Relaxed structures from a DFT study of Si at the coincidence interface of Rh(111) with Ta-terminated WC-type TaN(0001)

They can include metastable forms and reference structures, such as a clean host or a free molecule. Learned potentials proposed many of the starting structures, and made any amorphous part.

A slab (N39Rh96SiTa52, net moment 3.3 μB), relaxed in r2SCAN with the first 42 atoms held:
188
Lattice="10.7495 0 0 -5.3747 9.3093 0 0 0 34.85" pbc="T T F"
N 0.803 2.876 13.643
N 3.677 3.555 13.647
N -1.272 5.027 13.647
N 1.627 5.719 13.626
N 4.501 6.427 13.643
N -0.423 7.855 13.643
N 2.477 8.576 13.647
N 10.725 0.002 13.669
N 2.876 0.699 13.669
N 5.783 1.403 13.678
N 8.663 2.167 13.678
N 6.561 4.279 13.678
N -3.345 7.148 13.669
Ta 4.581 0.181 15.133
Ta 7.5 0.917 15.143
Ta -0.427 1.738 15.133
Ta 2.408 2.373 15.134
Ta 5.281 3.034 15.143
Ta 8.224 3.897 15.143
Ta 0.376 4.587 15.11
Ta 3.234 5.202 15.11
Ta 6.103 5.931 15.133
Ta -1.661 6.716 15.134
Ta 1.272 7.369 15.11
Ta 4.135 8.069 15.134
Ta -3.747 8.822 15.115
Rh 1.627 5.719 17.247
Rh 1.612 1.021 17.314
Rh 0.365 3.272 17.317
Rh 3.107 3.513 17.302
Rh -1.023 5.542 17.302
Rh 4.377 5.85 17.317
Rh 0.139 8.036 17.317
Rh -2.434 8.082 17.314
Rh 2.798 8.104 17.302
Rh 5.704 8.055 17.314
Rh 9.627 0.943 17.37
Rh 4.24 1.18 17.37
Rh 7.139 5.726 17.37
Rh 6.875 1.106 17.512
Rh 8.373 3.261 17.512
Rh 5.757 3.482 17.512
Si 3.695 3.568 4.599
Ta 4.514 0.243 6.496
Ta 7.432 0.948 6.514
Ta -0.447 1.647 6.514
Ta 2.432 2.35 6.482
Ta 5.382 3.087 6.484
Ta 8.278 3.808 6.508
Ta 0.402 4.524 6.493
Ta 3.271 5.274 6.479
Ta 6.167 5.944 6.497
Ta -1.681 6.674 6.501
Ta 1.197 7.423 6.504
Ta 4.099 8.121 6.512
Ta -3.767 8.791 6.508
N 3.695 3.569 7.946
N 2.866 0.688 7.975
N 5.768 1.414 7.978
N 8.664 2.139 7.98
N 0.79 2.854 7.975
N 6.603 4.293 7.976
N -1.261 5.002 7.963
N 1.613 5.73 7.968
N 4.527 6.445 7.974
N -3.34 7.145 7.965
N -0.444 7.876 7.962
N 2.451 8.592 7.976
N 5.344 9.294 7.978
Ta 4.52 0.229 9.368
Ta 7.416 0.948 9.378
Ta -0.438 1.662 9.377
Ta 2.454 2.375 9.36
Ta 5.35 3.092 9.363
Ta 8.243 3.811 9.374
Ta 0.387 4.528 9.361
Ta 3.28 5.242 9.355
Ta 6.174 5.956 9.368
Ta -1.682 6.674 9.366
Ta 1.213 7.393 9.366
Ta 4.107 8.106 9.374
Ta -3.748 8.819 9.373
N 2.869 0.705 10.81
N 5.764 1.422 10.813
N 8.656 2.143 10.817
N 0.802 2.856 10.805
N 3.696 3.566 10.799
N 6.585 4.284 10.812
N -1.271 5.005 10.805
N 1.628 5.72 10.796
N 4.521 6.434 10.805
N -3.337 7.149 10.811
N -0.442 7.869 10.804
N 2.457 8.588 10.809
N 5.349 9.302 10.815
Ta 4.528 0.224 12.25
Ta 2.456 2.374 12.243
Ta 0.385 4.53 12.235
Ta 3.279 5.237 12.232
Ta 6.167 5.954 12.25
Ta -1.685 6.675 12.246
Ta 1.219 7.391 12.236
Ta 4.111 8.109 12.248
Ta 7.422 0.949 12.258
Ta -0.438 1.67 12.252
Ta 5.347 3.086 12.253
Ta 8.236 3.815 12.256
Ta -3.748 8.822 12.251
Rh 0.277 0.277 19.592
Rh 2.966 0.302 19.591
Rh 5.604 0.266 19.64
Rh 8.291 0.278 19.634
Rh -1.01 2.581 19.64
Rh 1.669 2.636 19.6
Rh 4.335 2.672 19.633
Rh -2.363 4.901 19.634
Rh 0.316 4.92 19.601
Rh 2.977 4.982 19.601
Rh 5.668 5.005 19.64
Rh -1.061 7.226 19.6
Rh -3.731 7.271 19.591
Rh 1.593 7.257 19.601
Rh 4.278 7.297 19.6
Rh 7.004 2.617 19.703
Rh 0.304 1.827 21.802
Rh 2.98 1.844 21.803
Rh 5.649 1.843 21.829
Rh 8.352 1.83 21.83
Rh -1.04 4.148 21.812
Rh 1.645 4.165 21.799
Rh 4.326 4.193 21.812
Rh 7.012 4.177 21.83
Rh -2.402 6.488 21.803
Rh 0.276 6.484 21.799
Rh 2.968 6.51 21.799
Rh 5.663 6.519 21.802
Rh -3.745 8.823 21.792
Rh -1.079 8.814 21.802
Rh 1.603 8.818 21.812
Rh 4.31 8.826 21.802
Rh 1.635 1.064 24.012
Rh 4.314 1.058 24.011
Rh 7.004 1.061 24.013
Rh 9.702 1.064 24.01
Rh 0.296 3.392 24.007
Rh 2.977 3.394 24.005
Rh 5.66 3.396 24.013
Rh 8.355 3.393 24.013
Rh -1.056 5.718 24.005
Rh 1.631 5.72 23.997
Rh 4.315 5.727 24.007
Rh 7.003 5.728 24.011
Rh -2.403 8.044 24.012
Rh 0.283 8.04 24.007
Rh 2.972 8.048 24.005
Rh 5.662 8.051 24.012
Rh 0.287 0.29 26.194
Rh 2.972 0.287 26.194
Rh 5.659 0.288 26.188
Rh 8.349 0.289 26.187
Rh -1.056 2.617 26.187
Rh 1.632 2.616 26.19
Rh 4.316 2.615 26.187
Rh 7.004 2.617 26.187
Rh -2.403 4.946 26.187
Rh 0.286 4.943 26.187
Rh 2.973 4.945 26.186
Rh 5.659 4.946 26.188
Rh -3.747 7.273 26.194
Rh -1.061 7.269 26.19
Rh 1.628 7.271 26.187
Rh 4.315 7.274 26.189
Rh 0.291 1.843 28.345
Rh 2.98 1.84 28.346
Rh 5.665 1.84 28.341
Rh 8.353 1.842 28.341
Rh -1.054 4.168 28.341
Rh 1.636 4.169 28.34
Rh 4.321 4.169 28.341
Rh 7.007 4.168 28.341
Rh -2.4 6.494 28.345
Rh 0.289 6.494 28.34
Rh 2.976 6.497 28.34
Rh 5.662 6.496 28.345
Rh -3.742 8.823 28.349
Rh -1.053 8.821 28.345
Rh 1.633 8.823 28.341
Rh 4.32 8.825 28.346

A slab (N39Rh95SiTa52, net moment 6.5 μB), relaxed in r2SCAN with the first 42 atoms held:
187
Lattice="10.7495 0 0 -5.3747 9.3093 0 0 0 34.85" pbc="T T F"
N 0.803 2.876 13.643
N 3.677 3.555 13.647
N -1.272 5.027 13.647
N 1.627 5.719 13.626
N 4.501 6.427 13.643
N -0.423 7.855 13.643
N 2.477 8.576 13.647
N 10.725 0.002 13.669
N 2.876 0.699 13.669
N 5.783 1.403 13.678
N 8.663 2.167 13.678
N 6.561 4.279 13.678
N -3.345 7.148 13.669
Ta 4.581 0.181 15.133
Ta 7.5 0.917 15.143
Ta -0.427 1.738 15.133
Ta 2.408 2.373 15.134
Ta 5.281 3.034 15.143
Ta 8.224 3.897 15.143
Ta 0.376 4.587 15.11
Ta 3.234 5.202 15.11
Ta 6.103 5.931 15.133
Ta -1.661 6.716 15.134
Ta 1.272 7.369 15.11
Ta 4.135 8.069 15.134
Ta -3.747 8.822 15.115
Rh 1.627 5.719 17.247
Rh 1.612 1.021 17.314
Rh 0.365 3.272 17.317
Rh 3.107 3.513 17.302
Rh -1.023 5.542 17.302
Rh 4.377 5.85 17.317
Rh 0.139 8.036 17.317
Rh -2.434 8.082 17.314
Rh 2.798 8.104 17.302
Rh 5.704 8.055 17.314
Rh 9.627 0.943 17.37
Rh 4.24 1.18 17.37
Rh 7.139 5.726 17.37
Rh 6.875 1.106 17.512
Rh 8.373 3.261 17.512
Rh 5.757 3.482 17.512
Ta 4.521 0.229 6.504
Ta 7.415 0.946 6.505
Ta -0.44 1.661 6.504
Ta 2.454 2.376 6.503
Ta 5.349 3.093 6.505
Ta 8.241 3.809 6.505
Ta 0.386 4.525 6.5
Ta 3.281 5.241 6.5
Ta 6.175 5.957 6.504
Ta -1.681 6.674 6.503
Ta 1.214 7.391 6.5
Ta 4.108 8.107 6.503
Ta -3.748 8.822 6.505
N 2.868 0.705 7.97
N 5.762 1.422 7.971
N 8.656 2.139 7.971
N 0.8 2.854 7.968
N 3.695 3.569 7.968
N 6.588 4.287 7.971
N -1.269 5.003 7.968
N 1.627 5.719 7.964
N 4.522 6.436 7.968
N -3.335 7.152 7.97
N -0.441 7.868 7.968
N 2.455 8.585 7.968
N 5.349 9.301 7.97
Ta 4.522 0.228 9.37
Ta 7.417 0.946 9.371
Ta -0.44 1.663 9.37
Ta 2.455 2.376 9.367
Ta 5.348 3.092 9.371
Ta 8.241 3.81 9.371
Ta 0.386 4.526 9.363
Ta 3.281 5.241 9.363
Ta 6.174 5.958 9.37
Ta -1.682 6.674 9.367
Ta 1.215 7.391 9.363
Ta 4.109 8.107 9.367
Ta -3.747 8.822 9.37
N 2.87 0.704 10.811
N 5.765 1.421 10.813
N 8.655 2.143 10.812
N 0.8 2.855 10.804
N 3.696 3.566 10.805
N 6.585 4.285 10.813
N -1.272 5.005 10.805
N 1.627 5.719 10.796
N 4.521 6.435 10.804
N -3.337 7.151 10.811
N -0.44 7.867 10.804
N 2.458 8.588 10.805
N 5.349 9.303 10.811
Ta 2.456 2.373 12.246
Ta 0.384 4.53 12.235
Ta 3.279 5.237 12.235
Ta -1.685 6.675 12.246
Ta 1.219 7.39 12.235
Ta 4.111 8.11 12.246
Ta 4.528 0.224 12.25
Ta 7.423 0.948 12.256
Ta -0.439 1.67 12.25
Ta 5.347 3.086 12.256
Ta 8.236 3.815 12.256
Ta 6.167 5.955 12.25
Ta -3.748 8.822 12.251
Rh 0.274 0.276 19.592
Rh 2.963 0.301 19.592
Rh 5.601 0.266 19.64
Rh 8.287 0.277 19.634
Rh -1.015 2.578 19.641
Rh 1.665 2.635 19.6
Rh 4.332 2.671 19.633
Rh -2.367 4.898 19.634
Rh 0.311 4.918 19.602
Rh 2.974 4.98 19.601
Rh 5.666 5.003 19.64
Rh -1.065 7.225 19.6
Rh -3.735 7.269 19.593
Rh 1.589 7.256 19.601
Rh 4.275 7.295 19.599
Rh 7.001 2.615 19.714
Rh 0.303 1.825 21.8
Rh 2.973 1.843 21.802
Rh 5.644 1.842 21.834
Rh 8.346 1.828 21.835
Rh -1.043 4.147 21.812
Rh 1.64 4.164 21.798
Rh 4.317 4.193 21.811
Rh 7.006 4.174 21.835
Rh -2.406 6.489 21.802
Rh 0.27 6.481 21.798
Rh 2.961 6.508 21.797
Rh 5.655 6.519 21.801
Rh -3.751 8.821 21.798
Rh -1.086 8.809 21.8
Rh 1.597 8.813 21.812
Rh 4.306 8.822 21.802
Rh 1.627 1.061 24.014
Rh 4.32 1.063 23.987
Rh 6.998 1.059 24.02
Rh 9.683 1.069 23.988
Rh 0.287 3.387 24.008
Rh 2.971 3.389 24.006
Rh 5.653 3.394 24.02
Rh 8.347 3.39 24.02
Rh -1.065 5.715 24.006
Rh 1.624 5.717 23.998
Rh 4.311 5.725 24.008
Rh 6.997 5.71 23.988
Rh -2.41 8.043 24.014
Rh 0.275 8.041 24.008
Rh 2.967 8.047 24.006
Rh 5.655 8.048 24.015
Rh 0.29 0.283 26.201
Rh 2.958 0.279 26.2
Rh 5.644 0.287 26.189
Rh 8.35 0.289 26.189
Rh -1.061 2.606 26.189
Rh 1.625 2.617 26.189
Rh 4.307 2.604 26.188
Rh 6.997 2.614 26.208
Rh -2.416 4.949 26.189
Rh 0.276 4.94 26.19
Rh 2.97 4.94 26.189
Rh 5.658 4.949 26.189
Rh -3.754 7.28 26.202
Rh -1.065 7.265 26.189
Rh 1.621 7.272 26.19
Rh 4.305 7.269 26.189
Si -3.753 8.821 28.197
Rh 5.644 1.829 28.347
Rh 8.357 1.832 28.346
Rh -1.062 4.166 28.347
Rh 1.626 4.159 28.343
Rh 4.311 4.166 28.348
Rh 6.998 4.18 28.346
Rh 0.275 6.493 28.343
Rh 2.974 6.498 28.343
Rh 1.624 8.818 28.348
Rh 0.299 1.827 28.357
Rh 2.954 1.821 28.358
Rh -2.415 6.515 28.358
Rh 5.657 6.513 28.358
Rh -1.081 8.812 28.357
Rh 4.337 8.815 28.358

A slab (N39Rh95SiTa52, net moment 4.3 μB), relaxed in r2SCAN with the first 42 atoms held:
187
Lattice="10.7495 0 0 -5.3747 9.3093 0 0 0 34.85" pbc="T T F"
N 0.803 2.876 13.643
N 3.677 3.555 13.647
N -1.272 5.027 13.647
N 1.627 5.719 13.626
N 4.501 6.427 13.643
N -0.423 7.855 13.643
N 2.477 8.576 13.647
N 10.725 0.002 13.669
N 2.876 0.699 13.669
N 5.783 1.403 13.678
N 8.663 2.167 13.678
N 6.561 4.279 13.678
N -3.345 7.148 13.669
Ta 4.581 0.181 15.133
Ta 7.5 0.917 15.143
Ta -0.427 1.738 15.133
Ta 2.408 2.373 15.134
Ta 5.281 3.034 15.143
Ta 8.224 3.897 15.143
Ta 0.376 4.587 15.11
Ta 3.234 5.202 15.11
Ta 6.103 5.931 15.133
Ta -1.661 6.716 15.134
Ta 1.272 7.369 15.11
Ta 4.135 8.069 15.134
Ta -3.747 8.822 15.115
Rh 1.627 5.719 17.247
Rh 1.612 1.021 17.314
Rh 0.365 3.272 17.317
Rh 3.107 3.513 17.302
Rh -1.023 5.542 17.302
Rh 4.377 5.85 17.317
Rh 0.139 8.036 17.317
Rh -2.434 8.082 17.314
Rh 2.798 8.104 17.302
Rh 5.704 8.055 17.314
Rh 9.627 0.943 17.37
Rh 4.24 1.18 17.37
Rh 7.139 5.726 17.37
Rh 6.875 1.106 17.512
Rh 8.373 3.261 17.512
Rh 5.757 3.482 17.512
Ta 4.521 0.229 6.504
Ta 7.415 0.946 6.505
Ta -0.44 1.661 6.504
Ta 2.454 2.376 6.503
Ta 5.349 3.093 6.505
Ta 8.241 3.809 6.505
Ta 0.386 4.525 6.5
Ta 3.282 5.241 6.5
Ta 6.175 5.957 6.504
Ta -1.681 6.674 6.503
Ta 1.214 7.391 6.5
Ta 4.108 8.107 6.503
Ta -3.748 8.822 6.505
N 2.868 0.705 7.97
N 5.762 1.422 7.971
N 8.656 2.139 7.971
N 0.8 2.854 7.968
N 3.695 3.569 7.968
N 6.588 4.287 7.971
N -1.269 5.003 7.968
N 1.627 5.719 7.964
N 4.522 6.436 7.968
N -3.335 7.152 7.97
N -0.441 7.868 7.968
N 2.455 8.585 7.968
N 5.349 9.301 7.97
Ta 4.522 0.228 9.37
Ta 7.417 0.946 9.371
Ta -0.44 1.663 9.37
Ta 2.455 2.376 9.367
Ta 5.348 3.092 9.371
Ta 8.241 3.81 9.371
Ta 0.386 4.526 9.363
Ta 3.281 5.241 9.363
Ta 6.174 5.958 9.37
Ta -1.682 6.674 9.367
Ta 1.215 7.391 9.363
Ta 4.109 8.107 9.367
Ta -3.748 8.822 9.37
N 2.87 0.704 10.811
N 5.765 1.421 10.812
N 8.655 2.143 10.812
N 0.8 2.855 10.804
N 3.696 3.566 10.805
N 6.585 4.285 10.812
N -1.272 5.005 10.805
N 1.627 5.719 10.796
N 4.521 6.435 10.804
N -3.337 7.151 10.811
N -0.44 7.867 10.804
N 2.458 8.588 10.805
N 5.349 9.303 10.811
Ta 2.456 2.373 12.246
Ta 0.384 4.53 12.235
Ta 3.279 5.237 12.235
Ta -1.685 6.675 12.246
Ta 1.219 7.391 12.235
Ta 4.111 8.11 12.246
Ta 4.528 0.224 12.25
Ta 7.423 0.948 12.256
Ta -0.439 1.67 12.25
Ta 5.347 3.086 12.256
Ta 8.236 3.815 12.256
Ta 6.167 5.955 12.25
Ta -3.748 8.822 12.251
Rh 0.275 0.277 19.589
Rh 2.965 0.302 19.587
Rh 5.602 0.266 19.638
Rh 8.29 0.277 19.633
Rh -1.011 2.577 19.638
Rh 1.668 2.635 19.606
Rh 4.333 2.67 19.63
Rh -2.36 4.895 19.638
Rh 0.315 4.918 19.598
Rh 2.975 4.983 19.597
Rh 5.663 5 19.646
Rh -1.062 7.225 19.6
Rh -3.734 7.275 19.596
Rh 1.591 7.256 19.599
Rh 4.275 7.297 19.599
Rh 7.002 2.614 19.703
Rh 0.308 1.828 21.807
Rh 2.975 1.845 21.805
Rh 5.646 1.843 21.828
Rh 8.352 1.83 21.828
Rh -1.041 4.148 21.809
Rh 1.644 4.16 21.801
Rh 4.323 4.193 21.806
Rh 7.01 4.176 21.829
Rh -2.404 6.487 21.801
Rh 0.274 6.481 21.796
Rh 2.966 6.508 21.796
Rh 5.662 6.518 21.801
Rh -3.746 8.822 21.787
Rh -1.082 8.814 21.8
Rh 1.602 8.817 21.81
Rh 4.311 8.827 21.801
Rh 1.634 1.082 24.041
Rh 4.31 1.058 24.005
Rh 7.002 1.063 24.012
Rh 9.703 1.064 24.004
Rh 0.308 3.386 24.029
Rh 2.963 3.387 24.026
Rh 5.657 3.396 24.011
Rh 8.355 3.393 24.01
Rh -1.058 5.716 24.002
Rh 1.629 5.718 23.99
Rh 4.315 5.724 24.003
Rh 7.002 5.726 24.009
Rh -2.406 8.045 24.009
Rh 0.279 8.039 24.006
Rh 2.973 8.046 24.004
Rh 5.663 8.051 24.008
Rh 0.294 0.303 26.185
Rh 2.962 0.302 26.187
Rh 5.654 0.289 26.185
Rh 8.35 0.29 26.184
Rh -1.035 2.614 26.176
Si 1.633 2.613 26.24
Rh 4.292 2.615 26.177
Rh 7.003 2.615 26.18
Rh -2.402 4.943 26.178
Rh 0.295 4.928 26.176
Rh 2.962 4.928 26.176
Rh 5.657 4.944 26.179
Rh -3.748 7.272 26.185
Rh -1.061 7.269 26.183
Rh 1.627 7.267 26.183
Rh 4.314 7.273 26.182
Rh 5.662 1.842 28.329
Rh 8.354 1.843 28.329
Rh 0.315 1.854 28.291
Rh 2.953 1.852 28.294
Rh 1.633 4.137 28.285
Rh -1.056 4.167 28.334
Rh 4.321 4.17 28.333
Rh 7.006 4.165 28.328
Rh -2.4 6.493 28.331
Rh 0.285 6.49 28.329
Rh 2.974 6.492 28.328
Rh 5.657 6.496 28.331
Rh -3.744 8.818 28.343
Rh -1.058 8.817 28.334
Rh 1.63 8.822 28.33
Rh 4.321 8.824 28.335
